Relaxed surfaces of LaGe4Co4K2 (I4/mmm)

Miller indices refer to the conventional cell with roughly a = 4.2 Å, c = 25.4 Å. A slab's termination, or an adsorbate's site, needn't be the most stable one. Unless it was free, the lattice is the bulk crystal's, which may come from another functional.

A (001) slab (8 Co, 8 Ge, 4 K and 2 La atoms), relaxed in r2SCAN+rVV10:
22
Lattice="5.8246 0 0 0 5.9175 0 0 0 25.9694" pbc="T T F"
K 0 0 7.716
K 2.912 2.959 7.716
Ge 2.912 0 9.389
Ge 0 2.959 9.389
Co 1.456 1.479 10.497
Co 4.368 1.479 10.497
Co 1.456 4.438 10.497
Co 4.368 4.438 10.497
Ge 0 0 11.61
Ge 2.912 2.959 11.61
La 2.912 0 12.985
La 0 2.959 12.985
Ge 0 0 14.359
Ge 2.912 2.959 14.359
Co 1.456 1.479 15.472
Co 4.368 1.479 15.472
Co 1.456 4.438 15.472
Co 4.368 4.438 15.472
Ge 2.912 0 16.58
Ge 0 2.959 16.58
K 0 0 18.253
K 2.912 2.959 18.253

A (101) slab (24 Co, 24 Ge, 12 K and 6 La atoms), relaxed in r2SCAN+rVV10 with the first 22 atoms held:
66
Lattice="8.3032 0 0 -2.043 12.8907 0 0 0 27.2975" pbc="T T F"
Ge 1.977 7.977 11.917
Ge 6.129 7.977 11.917
Co -0.099 9.098 12.1
Co 4.053 9.098 12.1
La 1.977 11.554 12.5
La 6.129 11.554 12.5
Co 1.944 1.12 12.901
Co 6.096 1.12 12.901
Ge -0.131 2.24 13.084
Ge 4.02 2.24 13.084
K -0.131 6.122 13.717
K 4.02 6.122 13.717
Co 1.944 8.763 14.148
Co 6.096 8.763 14.148
Ge -0.131 9.868 14.328
Ge 4.02 9.868 14.328
Ge -0.131 12.572 14.77
Ge 4.02 12.572 14.77
Co 3.987 0.786 14.95
Co 8.139 0.786 14.95
K 1.912 3.426 15.381
K 6.063 3.426 15.381
Ge 1.9 9.294 7.593
Ge 6.051 9.294 7.593
Co -0.174 9.792 8.236
Co 3.978 9.792 8.236
La 2.004 12.361 8.433
La 6.156 12.361 8.433
Ge -0.143 2.713 8.753
Ge 4.008 2.713 8.753
K -0.13 6.723 8.777
K 4.021 6.723 8.777
Co 1.937 1.819 9.059
Co 6.089 1.819 9.059
Co 1.976 9.506 10.025
Co 6.127 9.506 10.025
Ge -0.1 10.602 10.335
Ge 4.051 10.602 10.335
Ge 1.951 0.297 10.749
Ge 6.103 0.297 10.749
Co -0.114 1.429 10.827
Co 4.037 1.429 10.827
K 1.947 4.175 11.116
K 6.099 4.175 11.116
Ge 1.948 7.178 15.92
Ge 6.1 7.178 15.92
Co -0.125 8.365 16.174
Co 4.026 8.365 16.174
La 1.973 10.861 16.598
La 6.124 10.861 16.598
Co 1.914 0.47 17.009
Co 6.066 0.47 17.009
Ge -0.163 1.672 17.166
Ge 3.989 1.672 17.166
Co 1.995 8.334 17.876
Co 6.147 8.334 17.876
K -0.092 5.787 18.42
K 4.059 5.787 18.42
Ge -0.074 9.204 18.483
Ge 4.077 9.204 18.483
Co 1.995 12.807 18.611
Co 6.147 12.807 18.611
Ge -0.077 11.783 18.906
Ge 4.074 11.783 18.906
K 1.951 1.946 20.077
K 6.102 1.946 20.077

A (116) slab (24 Co, 24 Ge, 12 K and 6 La atoms), relaxed in r2SCAN+rVV10 with the first 22 atoms held:
66
Lattice="5.9175 0 0 0 15.4336 0 0 0 29.1946" pbc="T T F"
Ge 0 9.372 12.621
K 2.959 14.149 12.874
Ge 0 3.607 13.048
Co 1.479 11.119 13.188
Co 4.438 11.119 13.188
La 2.959 8.243 13.397
Co 1.479 5.367 13.606
Co 4.438 5.367 13.606
Ge 0 12.88 13.746
K 2.959 2.337 13.92
Ge 0 7.114 14.172
Ge 2.959 11.021 15.022
K 0 0.364 15.275
Ge 2.959 5.256 15.449
Co 1.479 12.768 15.589
Co 4.438 12.768 15.589
La 0 9.892 15.798
Co 1.479 7.016 16.006
Co 4.438 7.016 16.006
Ge 2.959 14.528 16.147
K 0 3.986 16.321
Ge 2.959 8.763 16.573
K 2.959 1.252 6.175
K 2.959 10.379 7.601
Ge 0 1.901 7.684
Ge 0 6.091 7.672
La 2.959 5.004 8.5
Co 1.175 7.859 8.727
Co 4.743 7.859 8.727
Co 1.824 2.379 9.006
Co 4.094 2.379 9.006
Ge 0 9.864 8.952
Ge 0 3.98 9.299
Ge 2.959 7.743 10.249
K 0 12.665 10.344
Co 1.47 9.523 10.792
Co 4.447 9.523 10.792
Ge 2.959 1.748 10.928
K 0 0.616 11.133
La 0 6.534 11.065
Co 1.507 3.708 11.206
Co 4.411 3.708 11.206
Ge 2.959 11.223 11.354
Ge 2.959 5.468 11.764
Ge 0 12.666 17.43
Ge 0 6.912 17.84
Co 1.452 14.426 17.988
Co 4.466 14.426 17.988
K 2.959 2.086 18.063
La 2.959 11.601 18.13
Ge 0 0.953 18.266
Co 1.489 8.612 18.403
Co 4.429 8.612 18.403
K 2.959 5.469 18.851
Ge 0 10.392 18.946
Ge 2.959 14.154 19.895
Co 1.135 0.322 20.189
Co 4.782 0.322 20.189
Ge 2.959 8.27 20.242
Co 1.784 10.275 20.468
Co 4.134 10.275 20.468
La 0 13.131 20.694
Ge 2.959 0.8 21.51
Ge 2.959 12.043 21.523
K 0 7.756 21.593
K 0 1.448 23.02

A (103) slab (32 Co, 32 Ge, 16 K and 8 La atoms), relaxed in r2SCAN+rVV10 with the first 42 atoms held:
88
Lattice="8.3032 0 0 2.1744 14.1645 0 0 0 32.5533" pbc="T T F"
K 3.955 1.314 12.736
K 8.106 1.314 12.736
La 1.912 6.865 13.142
La 6.063 6.865 13.142
K 4.02 12.417 13.548
K 8.172 12.417 13.548
Co 1.879 3.717 13.912
Co 6.03 3.717 13.912
Co 3.987 9.101 14.236
Co 8.139 9.101 14.236
Ge 3.955 4.723 14.404
Ge 8.106 4.723 14.404
Ge 1.912 10.121 14.735
Ge 6.063 10.121 14.735
Ge 1.846 1.785 15.277
Ge 5.997 1.785 15.277
Ge 3.955 7.183 15.608
Ge 8.106 7.183 15.608
Co 3.922 2.805 15.776
Co 8.073 2.805 15.776
Co 1.879 8.188 16.1
Co 6.03 8.188 16.1
K 6.063 13.654 16.464
K 10.215 13.654 16.464
La 1.846 5.041 16.87
La 5.997 5.041 16.87
K 3.955 10.592 17.276
K 8.106 10.592 17.276
Co 1.813 1.893 17.64
Co 5.965 1.893 17.64
Co 3.922 7.276 17.964
Co 8.073 7.276 17.964
Ge 3.889 2.898 18.132
Ge 8.04 2.898 18.132
Ge 1.846 8.296 18.463
Ge 5.997 8.296 18.463
Ge 3.955 14.125 19.006
Ge 8.106 14.125 19.006
Ge 3.889 5.359 19.337
Ge 8.04 5.359 19.337
Co 3.856 0.98 19.505
Co 8.008 0.98 19.505
Ge 1.933 6.1 7.79
Ge 6.085 6.1 7.79
Co 4.012 6.452 8.54
Co 8.164 6.452 8.54
K 4.013 3.307 8.741
K 8.164 3.307 8.741
La 1.935 8.798 9.474
La 6.087 8.798 9.474
Co 1.957 5.696 10.175
Co 6.108 5.696 10.175
Ge 4.023 6.592 10.792
Ge 8.175 6.592 10.792
Co 4.001 10.905 10.789
Co 8.152 10.906 10.789
Ge 1.921 11.831 10.756
Ge 6.073 11.831 10.756
Ge 1.91 3.724 11.525
Ge 6.061 3.724 11.525
Ge 4.01 8.945 11.944
Ge 8.162 8.945 11.944
Co 3.987 4.639 12.061
Co 8.139 4.639 12.061
Co 1.948 10 12.346
Co 6.099 10 12.346
Co 1.81 6.379 19.826
Co 5.961 6.379 19.826
La 1.818 3.243 20.618
La 5.969 3.243 20.618
K 3.894 8.837 21.048
K 8.046 8.837 21.048
K 1.912 12.206 21.067
K 6.064 12.206 21.067
Co 1.824 0.493 21.2
Co 5.976 0.493 21.2
Co 3.879 5.518 21.695
Co 8.031 5.518 21.695
Ge 3.905 1.174 21.99
Ge 8.056 1.174 21.99
Ge 1.805 6.613 22.162
Ge 5.956 6.613 22.162
Ge 3.916 3.518 23.121
Ge 8.067 3.518 23.121
Co 1.838 4.566 23.131
Co 5.989 4.566 23.131
K 3.921 6.361 24.896
K 8.072 6.361 24.896

A (103) slab (32 Co, 32 Ge, 16 K and 8 La atoms), relaxed in r2SCAN+rVV10:
88
Lattice="8.3032 0 0 2.1744 14.1645 0 0 0 30.0119" pbc="T T F"
Ge 1.853 6.062 7.835
Ge 6.005 6.062 7.835
Ge 3.919 10.986 8.288
Ge 8.07 10.986 8.288
K 3.946 3.44 8.543
K 8.098 3.44 8.543
Co 3.928 6.409 8.625
Co 8.079 6.409 8.625
Co 1.855 11.568 9.088
Co 6.007 11.568 9.088
K 3.964 14.113 9.278
K 8.116 14.113 9.278
La 1.881 8.79 9.454
La 6.033 8.79 9.454
Co 1.905 5.74 10.222
Co 6.056 5.74 10.222
Co 3.966 11.044 10.701
Co 8.117 11.044 10.701
Ge 3.974 6.677 10.888
Ge 8.126 6.677 10.888
Ge 1.884 12.129 11.296
Ge 6.036 12.129 11.296
Ge 1.873 3.66 11.357
Ge 6.025 3.66 11.357
Co 3.948 4.632 11.99
Co 8.1 4.632 11.99
Ge 3.964 9.089 12.013
Ge 8.116 9.089 12.013
K 3.94 1.316 12.466
K 8.092 1.316 12.466
Co 1.893 10.096 12.549
Co 6.045 10.096 12.549
La 1.884 6.927 13.242
La 6.036 6.927 13.242
Co 1.897 3.729 13.749
Co 6.048 3.729 13.749
K 3.982 12.502 13.733
K 8.134 12.502 13.733
Ge 3.968 4.699 14.333
Ge 8.119 4.699 14.333
Co 4.004 9.16 14.367
Co 8.156 9.16 14.367
Ge 1.919 10.137 14.918
Ge 6.071 10.137 14.918
Ge 1.838 1.769 15.094
Ge 5.99 1.769 15.094
Co 3.905 2.746 15.645
Co 8.056 2.746 15.645
Ge 3.941 7.207 15.679
Ge 8.093 7.207 15.679
Co 1.861 8.177 16.262
Co 6.013 8.177 16.262
K 6.101 13.569 16.279
K 10.253 13.569 16.279
La 1.873 4.979 16.77
La 6.025 4.979 16.77
Co 1.864 1.81 17.463
Co 6.016 1.81 17.463
K 3.969 10.59 17.546
K 8.12 10.59 17.546
Ge 3.945 2.817 17.999
Ge 8.097 2.817 17.999
Co 3.961 7.274 18.022
Co 8.113 7.274 18.022
Ge 1.884 8.246 18.655
Ge 6.036 8.246 18.655
Ge 4.047 13.941 18.716
Ge 8.199 13.941 18.716
Ge 3.935 5.229 19.124
Ge 8.087 5.229 19.124
Co 3.943 0.861 19.311
Co 8.095 0.861 19.311
Co 1.853 6.166 19.79
Co 6.004 6.166 19.79
La 1.876 3.116 20.558
La 6.028 3.116 20.558
K 1.968 11.957 20.734
K 6.119 11.957 20.734
Co 1.902 0.338 20.924
Co 6.054 0.338 20.924
Co 3.981 5.496 21.387
Co 8.133 5.496 21.387
K 3.963 8.465 21.469
K 8.114 8.465 21.469
Ge 3.99 0.92 21.724
Ge 8.142 0.92 21.724
Ge 1.904 5.844 22.177
Ge 6.056 5.844 22.177

A (101) slab (24 Co, 24 Ge, 12 K and 6 La atoms), relaxed in r2SCAN+rVV10:
66
Lattice="8.3032 0 0 -2.043 12.8907 0 0 0 27.4897" pbc="T T F"
Ge 1.789 1.018 7.817
Ge 5.941 1.018 7.817
K 1.895 4.441 7.783
K 6.046 4.441 7.783
Co -0.272 1.715 8.555
Co 3.879 1.715 8.555
Ge 1.902 8.755 8.983
Ge 6.054 8.755 8.983
Co -0.174 9.486 9.571
Co 3.978 9.486 9.571
La 1.935 11.944 9.568
La 6.087 11.944 9.568
Co 1.935 1.817 10.068
Co 6.087 1.817 10.068
Ge -0.146 3.163 10.326
Ge 4.006 3.163 10.326
K -0.144 6.684 10.734
K 4.008 6.684 10.734
Co 1.959 9.385 11.336
Co 6.11 9.385 11.336
Ge -0.12 10.496 11.624
Ge 4.032 10.496 11.624
Ge 1.933 0.291 11.857
Ge 6.084 0.291 11.857
Co -0.14 1.469 12.012
Co 4.011 1.469 12.012
K 1.945 4.214 12.549
K 6.097 4.214 12.549
Ge 1.944 7.917 13.235
Ge 6.095 7.917 13.235
Co -0.136 9.037 13.457
Co 4.016 9.037 13.457
La 1.977 11.554 13.745
La 6.129 11.554 13.745
Co 1.982 1.18 14.033
Co 6.133 1.18 14.033
Ge -0.098 2.3 14.255
Ge 4.054 2.3 14.255
K -0.099 6.003 14.941
K 4.052 6.003 14.941
Co 1.986 8.748 15.477
Co 6.138 8.748 15.477
Ge -0.087 9.926 15.632
Ge 4.065 9.926 15.632
Ge -0.077 12.612 15.866
Ge 4.075 12.612 15.866
Co -0.113 0.832 16.154
Co 4.039 0.832 16.154
K 1.989 3.533 16.755
K 6.141 3.533 16.755
Ge 1.991 7.054 17.164
Ge 6.143 7.054 17.164
Co -0.089 8.4 17.422
Co 4.062 8.4 17.422
Co 2.02 0.731 17.919
Co 6.171 0.731 17.919
La 2.019 11.164 17.921
La 6.171 11.164 17.921
Ge -0.056 1.462 18.507
Ge 4.096 1.462 18.507
Co 2.118 8.503 18.935
Co 6.27 8.503 18.935
K -0.049 5.776 19.706
K 4.103 5.776 19.706
Ge 0.057 9.199 19.673
Ge 4.208 9.199 19.673

A (310) slab (40 Co, 40 Ge, 20 K and 10 La atoms, net moment 0.1 μB), relaxed in r2SCAN+rVV10:
110
Lattice="13.1907 0 0 -6.5954 12.7225 0 0 0 28.7051" pbc="T T F"
K 2.589 4.297 7.528
K -4.092 8.214 7.639
Ge 9.061 3.222 8.235
Co 6.816 2.587 8.26
Co 6.901 10.527 8.388
Ge 3.007 9.404 8.451
Ge -4.076 11.452 8.453
La 9.286 0.024 8.626
Ge 2.871 1.249 8.565
K 0.021 7.994 9.027
Co 10.994 2.542 9.322
Co 4.715 2.37 9.375
K 6.528 5.36 9.44
Co 4.818 10.315 9.369
Ge -0.055 3.404 9.531
Co -2.214 10.469 9.47
La -0.049 0.211 9.745
Ge -0.007 11.25 9.726
Ge 6.565 8.836 9.936
Ge 6.547 1.09 9.968
Co 1.986 2.503 10.392
Co 2.074 10.311 10.425
Co 8.484 2.417 10.464
Co -4.7 10.185 10.461
K -2.691 5.225 10.736
K 3.832 7.415 10.959
Ge 3.949 3.722 11.061
Ge -2.74 8.97 11.093
Ge 10.477 1.371 11.218
Ge 3.972 11.431 11.214
La -2.713 12.664 11.185
Co -0.677 2.511 11.685
Co 5.922 2.53 11.75
Co -0.695 10.14 11.708
Co 5.901 10.175 11.801
K 1.202 5.214 12.147
Ge 1.317 9.113 12.342
Ge 1.278 1.43 12.412
Ge 7.868 3.682 12.374
K 7.895 7.402 12.447
Ge -5.357 11.343 12.408
La 1.262 12.663 12.477
Co 3.254 2.564 13.027
Co 9.824 2.581 13.081
Co -3.397 10.167 13.062
Co 3.311 10.177 13.072
Ge -1.36 3.681 13.649
Ge 5.212 1.442 13.704
K 5.232 5.23 13.721
K -1.361 7.505 13.654
Ge 5.246 8.988 13.731
Ge -1.383 11.256 13.682
La 11.827 0.034 13.757
Co 7.202 10.17 14.35
Co 7.199 2.542 14.354
Co 0.598 2.555 14.357
Co 0.6 10.182 14.354
La -4.027 12.69 14.949
Ge 9.182 1.468 15.025
Ge 2.552 3.737 14.978
K 2.566 7.496 14.987
Ge 2.587 11.283 15.003
K 9.16 5.219 15.055
Ge -4.032 9.043 15.059
Co 4.487 2.548 15.636
Co 11.196 2.557 15.646
Co -2.025 10.145 15.627
Co 4.545 10.161 15.682
La 6.537 0.062 16.231
Ge -0.034 1.38 16.297
K -0.097 5.322 16.262
Ge -0.069 9.043 16.335
Ge 6.521 11.295 16.295
Ge 6.482 3.612 16.365
K 6.597 7.511 16.56
Co 1.895 2.549 16.908
Co 8.494 2.583 16.999
Co -4.714 10.214 17.022
Co 1.878 10.196 16.958
La 10.513 0.061 17.521
Ge 3.827 1.294 17.493
Ge -2.678 11.354 17.49
Ge 10.538 3.75 17.617
Ge 3.85 9.003 17.647
K 3.968 5.31 17.748
K -2.701 7.5 17.972
Co -0.686 2.538 18.246
Co -0.685 10.31 18.246
Co 5.725 2.414 18.283
Co 5.812 10.223 18.315
Ge 1.253 11.637 18.74
Ge 1.237 3.89 18.777
Ge 7.806 1.477 18.984
La -5.343 12.514 18.962
Co 10.015 2.252 19.242
Ge 7.853 9.32 19.176
Co 2.983 2.41 19.339
K 1.27 7.364 19.268
Co 3.082 10.354 19.333
Co -3.197 10.181 19.385
K 7.781 4.73 19.68
Ge 4.924 11.476 20.141
La -1.486 12.704 20.081
Ge 11.879 1.271 20.259
Co 0.902 2.196 20.323
Ge 4.793 3.323 20.257
Co 0.982 10.138 20.445
Ge -1.264 9.505 20.474
K -1.301 4.507 21.072
K 5.208 8.425 21.176

A (118) slab (24 Co, 24 Ge, 12 K and 6 La atoms, net moment 0.6 μB), relaxed in r2SCAN+rVV10:
66
Lattice="5.8246 0 0 -2.9123 17.3762 0 0 0 29.1745" pbc="T T F"
K -0.003 5.831 7.486
K 0.007 15.654 7.792
Ge 2.911 10.242 8.303
Ge 2.91 6.531 8.92
Co 1.566 8.42 8.854
Co 4.253 8.42 8.856
Ge 2.923 14.445 8.903
La -0.001 11.218 9.193
K 2.91 3.342 9.776
Ge 2.909 12.103 10.151
Co -1.197 13.735 10.329
Co 1.206 13.747 10.324
Ge -0.001 8.244 10.541
Co 1.459 6.4 10.756
Co 4.362 6.402 10.755
Ge -0.003 4.575 10.957
La 2.91 9.251 11.439
K -0.003 1.414 11.83
Co -1.461 12.084 12.105
Co 1.458 12.083 12.106
Ge -0.002 10.252 12.349
Ge 0.004 14.024 12.312
Ge 2.911 6.282 12.597
K 2.915 15.186 12.697
Co 1.437 4.459 12.825
Co 4.384 4.461 12.827
Ge 2.911 2.66 13.101
La -0.003 7.276 13.544
K 0 16.946 13.877
Ge 2.911 11.982 13.997
Co -1.457 10.114 14.215
Co 1.453 10.116 14.214
Ge 2.909 8.288 14.495
Ge -0.003 4.297 14.679
Co 1.455 2.471 14.959
Co 4.365 2.468 14.961
Ge -0.001 0.603 15.178
K 0 13.015 15.297
La 2.91 5.309 15.631
Ge -0.001 9.925 16.073
Co 1.471 8.123 16.348
Co 4.349 8.125 16.35
K 2.915 14.775 16.478
Ge -0.001 6.303 16.578
Ge 2.91 2.332 16.825
Ge 0.004 15.937 16.862
Co 1.451 0.501 17.07
Co 4.371 0.502 17.069
K 2.91 11.171 17.344
La -0.002 3.334 17.735
Ge 2.91 8.01 18.218
Co 1.45 6.182 18.419
Co 4.371 6.185 18.418
Ge 2.911 4.341 18.633
Co -1.197 16.226 18.846
Co 1.206 16.213 18.85
Ge -0.003 0.482 19.024
K -0.002 9.242 19.398
La 2.911 1.367 19.982
Co 1.341 4.164 20.318
Co 4.479 4.165 20.32
Ge -0.002 6.054 20.255
Ge 2.923 15.516 20.271
Ge -0.002 2.343 20.871
K 0.007 14.307 21.383
K 2.91 6.753 21.689

A (118) slab (40 Co, 40 Ge, 20 K and 10 La atoms, net moment 0.5 μB), relaxed in r2SCAN+rVV10:
110
Lattice="5.8246 0 0 -2.9123 17.3762 0 0 0 37.84" pbc="T T F"
K -0.001 5.712 7.585
K 0.006 15.544 7.576
Ge 2.911 10.117 8.254
Ge 2.922 14.296 8.658
Co 1.562 8.327 8.88
Co 4.261 8.327 8.881
Ge 2.912 6.449 9.004
La 0 11.125 9.097
K 2.912 3.297 9.906
Ge 2.91 12.044 10.028
Co -1.194 13.685 10.128
Co 1.203 13.695 10.124
Ge 0 8.211 10.58
Co 1.468 6.385 10.843
Co 4.356 6.387 10.843
Ge -0.001 4.58 11.082
La 2.912 9.255 11.443
K -0.001 1.47 11.996
Co -1.433 12.137 11.959
Co 1.431 12.139 11.959
Ge 0.003 14.146 12.091
Ge -0.001 10.285 12.291
K 2.916 15.31 12.326
Ge 2.911 6.302 12.694
Co 1.44 4.485 12.944
Co 4.383 4.487 12.946
Ge 2.912 2.68 13.211
La -0.002 7.325 13.637
Ge 2.912 12.062 13.831
Co -1.465 10.187 14.137
Co 1.463 10.189 14.137
K 0 16.922 14.182
Ge 2.91 8.358 14.525
Ge -0.001 4.337 14.803
K -0.001 13.134 15.044
Co 1.459 2.52 15.053
Co 4.365 2.518 15.054
Ge 0 0.683 15.296
La 2.912 5.343 15.777
Ge -0.001 9.994 16.002
K 2.912 14.918 16.32
Co 1.457 8.16 16.365
Co 4.367 8.161 16.364
Ge 0 6.331 16.707
Ge 2.911 2.313 16.902
K 2.912 11.12 17.052
Co 1.451 0.486 17.157
Co 4.373 0.487 17.156
Ge 0 16.028 17.449
La -0.001 3.296 17.876
Ge 2.912 7.945 18.227
Co 1.46 6.103 18.546
Co 4.365 6.102 18.545
K 0 12.838 18.614
Ge 2.912 4.269 18.84
Ge -0.001 0.254 19
K 0 9.062 19.226
Co -1.46 15.798 19.295
Co 1.46 15.797 19.294
Ge 2.912 13.955 19.613
La 2.912 1.228 19.964
Ge 0 5.872 20.391
Co 1.46 4.037 20.684
Co 4.364 4.037 20.683
K 2.912 10.78 20.788
Ge -0.001 2.211 20.938
Ge 0 15.569 21.133
K 2.912 6.982 21.52
Co -1.458 13.739 21.476
Co 1.457 13.74 21.475
Ge -0.001 11.906 21.838
La 2.912 16.557 22.063
Ge 2.912 3.841 22.544
Co 1.452 2.005 22.786
Co 4.371 2.004 22.787
K -0.001 8.765 22.795
Ge 2.912 0.187 23.037
Ge 2.91 13.542 23.315
K 0 4.978 23.658
Co -1.465 11.713 23.702
Co 1.463 11.711 23.703
Ge 2.912 9.838 24.009
La -0.002 14.575 24.203
Ge 0 1.844 24.629
Co 1.47 0.037 24.894
Co 4.353 0.038 24.896
Ge 2.911 15.598 25.146
K 2.916 6.59 25.514
Ge -0.001 11.615 25.549
Ge 0.003 7.753 25.749
K 2.911 3.054 25.844
Co -1.433 9.762 25.881
Co 1.431 9.761 25.881
La 2.912 12.645 26.397
Ge -0.001 17.32 26.758
Co -1.469 15.513 26.997
Co 1.468 15.515 26.997
Ge 0 13.689 27.26
Co -1.194 8.215 27.712
Co 1.203 8.205 27.716
Ge 2.91 9.856 27.812
K 0 1.227 27.934
La 0 10.775 28.743
Ge 2.912 15.451 28.836
Co -1.564 13.573 28.959
Co 1.562 13.573 28.96
Ge 2.922 7.604 29.182
Ge 2.911 11.783 29.586
K 0.006 6.356 30.264
K -0.001 16.188 30.255

A (114) slab (24 Co, 24 Ge, 12 K and 6 La atoms), relaxed in r2SCAN+rVV10 with the first 26 atoms held:
66
Lattice="5.8246 0 0 -2.9123 14.0314 0 0 0 31.8097" pbc="T T F"
Ge 2.912 6.55 13.186
K 0 13.723 13.259
Co -1.456 10.673 13.472
Co 1.456 10.673 13.472
La 0 7.792 13.763
Co 1.456 4.912 14.055
Co 4.368 4.912 14.055
K 0 1.862 14.268
Ge 2.912 9.034 14.341
Ge 2.912 3.258 14.918
Ge 0 11.078 15.292
Ge 0 5.302 15.868
K 2.912 12.475 15.941
Co -1.456 9.425 16.154
Co 1.456 9.425 16.154
La 2.912 6.544 16.446
Co 1.456 3.664 16.738
Co 4.368 3.664 16.738
K 2.912 0.614 16.951
Ge 0 7.787 17.024
Ge 0 2.011 17.6
Ge 2.912 9.831 17.974
Ge 2.912 4.055 18.551
K 0 11.227 18.624
Co -1.456 8.177 18.837
Co 1.456 8.177 18.837
Ge 2.912 8.908 7.822
K 0 4.829 7.95
La 0 10.083 8.384
Co -1.264 12.858 8.461
Co 1.265 12.858 8.461
Ge 2.912 11.265 8.892
Co 1.57 7.399 8.958
Co 4.254 7.399 8.958
Ge 2.912 5.638 9.617
K 0 1.167 10.078
Ge 0 13.848 10.142
Ge 0 7.764 10.612
Co -1.443 11.93 10.744
Co 1.443 11.93 10.744
La 2.912 9.033 11.128
Co 1.454 6.086 11.395
Co 4.37 6.086 11.395
K 2.912 3.028 11.51
Ge 0 10.283 11.655
Ge 0 4.443 12.241
Ge 2.912 12.339 12.568
La 0 5.326 19.055
Co 1.494 2.381 19.425
Co 4.33 2.381 19.425
Ge 2.912 6.527 19.676
K 2.912 13.315 19.921
Ge 2.912 0.455 20.054
Ge 0 8.597 20.66
Ge 0 3.071 21.159
Co 1.491 6.986 21.498
Co 4.333 6.986 21.498
K 2.912 10.09 21.515
Co 1.653 1.457 21.744
Co 4.172 1.457 21.743
La 2.912 4.16 21.933
Ge 0 5.391 22.301
Ge 2.912 7.302 23.269
Ge 0 1.733 23.41
K 0 7.6 24.621
K 2.912 0.85 24.754

A (114) slab (32 Co, 32 Ge, 16 K and 8 La atoms), relaxed in r2SCAN+rVV10 with the first 26 atoms held:
88
Lattice="5.8246 0 0 -2.9123 14.0314 0 0 0 37.1753" pbc="T T F"
Ge 0 5.302 15.868
K 2.912 12.475 15.941
Co -1.456 9.425 16.154
Co 1.456 9.425 16.154
La 2.912 6.544 16.446
Co 1.456 3.664 16.738
Co 4.368 3.664 16.738
K 2.912 0.614 16.951
Ge 0 7.787 17.024
Ge 0 2.011 17.6
Ge 2.912 9.831 17.974
Ge 2.912 4.055 18.551
K 0 11.227 18.624
Co -1.456 8.177 18.837
Co 1.456 8.177 18.837
La 0 5.297 19.129
Co 1.456 2.416 19.421
Co 4.368 2.416 19.421
K 2.912 13.397 19.633
Ge 2.912 6.539 19.707
Ge 2.912 0.763 20.283
Ge 0 8.583 20.657
Ge 0 2.807 21.234
K 2.912 9.98 21.307
Co 1.456 6.929 21.52
Co 4.368 6.929 21.52
Ge 2.912 8.974 7.84
K 0 4.871 7.966
La 0 10.135 8.409
Co -1.249 12.918 8.543
Co 1.25 12.919 8.543
Ge 2.912 11.325 8.931
Co 1.565 7.455 8.958
Co 4.26 7.455 8.958
Ge 2.912 5.693 9.608
K 0 1.221 10.103
Ge 0 13.9 10.249
Ge 0 7.795 10.625
Co -1.435 11.964 10.791
Co 1.435 11.963 10.791
La 2.912 9.055 11.144
Co 1.459 6.119 11.389
Co 4.365 6.119 11.389
K 2.912 3.076 11.498
Ge 0 10.292 11.667
Ge 0 4.475 12.22
Ge 2.912 12.396 12.601
Ge 2.912 6.547 13.194
K 0 13.79 13.397
Co -1.469 10.705 13.458
Co 1.469 10.705 13.458
La 0 7.793 13.799
Co 1.449 4.903 14.042
Co 4.375 4.903 14.042
K 0 1.842 14.203
Ge 2.912 9.05 14.345
Ge 2.912 3.265 14.915
Ge 0 11.082 15.289
La 2.912 4.065 21.784
Co 1.446 1.143 22.118
Co 4.378 1.143 22.118
K 0 12.069 22.108
Ge 0 5.3 22.382
Ge 2.912 13.462 22.926
Ge 2.912 7.334 23.351
Ge 2.912 1.583 23.906
K 0 8.725 24.056
Co 1.459 5.679 24.199
Co 4.366 5.679 24.199
La 0 2.818 24.405
Co -1.41 13.904 24.729
Co 1.41 13.904 24.729
Ge 2.912 4.03 25.029
K 2.912 10.772 25.238
Ge 0 11.951 25.245
Ge 0 6.062 26.026
Ge 0 0.515 26.502
Co 1.487 4.446 26.86
Co 4.338 4.446 26.86
K 2.912 7.551 26.906
Co -1.225 12.936 26.975
Co 1.225 12.936 26.975
La 2.912 1.627 27.242
Ge 0 2.836 27.653
Ge 2.912 4.736 28.634
Ge 2.912 12.952 28.612
K 0 5.025 29.99
K 0 12.18 29.985
